Relaxed crystal structures

LiSr2NF2 (Immm), relaxed in r2SCAN:
{"group": "Immm", "cell": {"a": 4.219, "b": 3.836, "c": 12.965}, "sites": [["Li", "2a", 0, 0, 0], ["N", "2b", 0.5, 0, 0], ["Sr", "4i", 0, 0, 0.3608], ["F", "4j", 0.5, 0, 0.2739]]}

LiBa2NF2 (Immm), relaxed in r2SCAN:
{"group": "Immm", "cell": {"a": 4.245, "b": 4.153, "c": 14.271}, "sites": [["Li", "2a", 0, 0, 0], ["N", "2b", 0.5, 0, 0], ["Ba", "4i", 0, 0, 0.3628], ["F", "4j", 0.5, 0, 0.2648]]}

LiCa2NF2 (Immm), relaxed in r2SCAN:
{"group": "Immm", "cell": {"a": 4.185, "b": 3.524, "c": 11.682}, "sites": [["Li", "2a", 0, 0, 0], ["N", "2b", 0.5, 0, 0], ["Ca", "4i", 0, 0, 0.3599], ["F", "4j", 0.5, 0, 0.287]]}

LiCa4N2F3 (C2/m), relaxed in r2SCAN:
{"group": "C2/m", "cell": {"a": 12.274, "b": 3.529, "c": 8.754, "beta": 128.78}, "sites": [["Li", "2a", 0, 0, 0], ["N", "4i", 0.1781, 0, 0.2755], ["Ca", "4i", 0.3937, 0, 0.6207], ["Ca", "4i", 0.7688, 0, 0.1994], ["F", "4i", 0.6318, 0, 0.8641], ["F", "2c", 0, 0, 0.5]]}

LiSr4N2F3 (C2/m), relaxed in r2SCAN:
{"group": "C2/m", "cell": {"a": 13.334, "b": 3.806, "c": 9.43, "beta": 130.87}, "sites": [["Li", "2a", 0, 0, 0], ["N", "4i", 0.1689, 0, 0.2675], ["Sr", "4i", 0.3986, 0, 0.6261], ["Sr", "4i", 0.7631, 0, 0.1953], ["F", "4i", 0.6397, 0, 0.8591], ["F", "2c", 0, 0, 0.5]]}

LiBa4N2F3 (C2/m), relaxed in r2SCAN:
{"group": "C2/m", "cell": {"a": 14.452, "b": 4.036, "c": 10.092, "beta": 132.09}, "sites": [["Li", "2a", 0, 0, 0], ["N", "4i", 0.1571, 0, 0.2569], ["Ba", "4i", 0.4033, 0, 0.6337], ["Ba", "4i", 0.7599, 0, 0.1963], ["F", "4i", 0.6453, 0, 0.8601], ["F", "2c", 0, 0, 0.5]]}
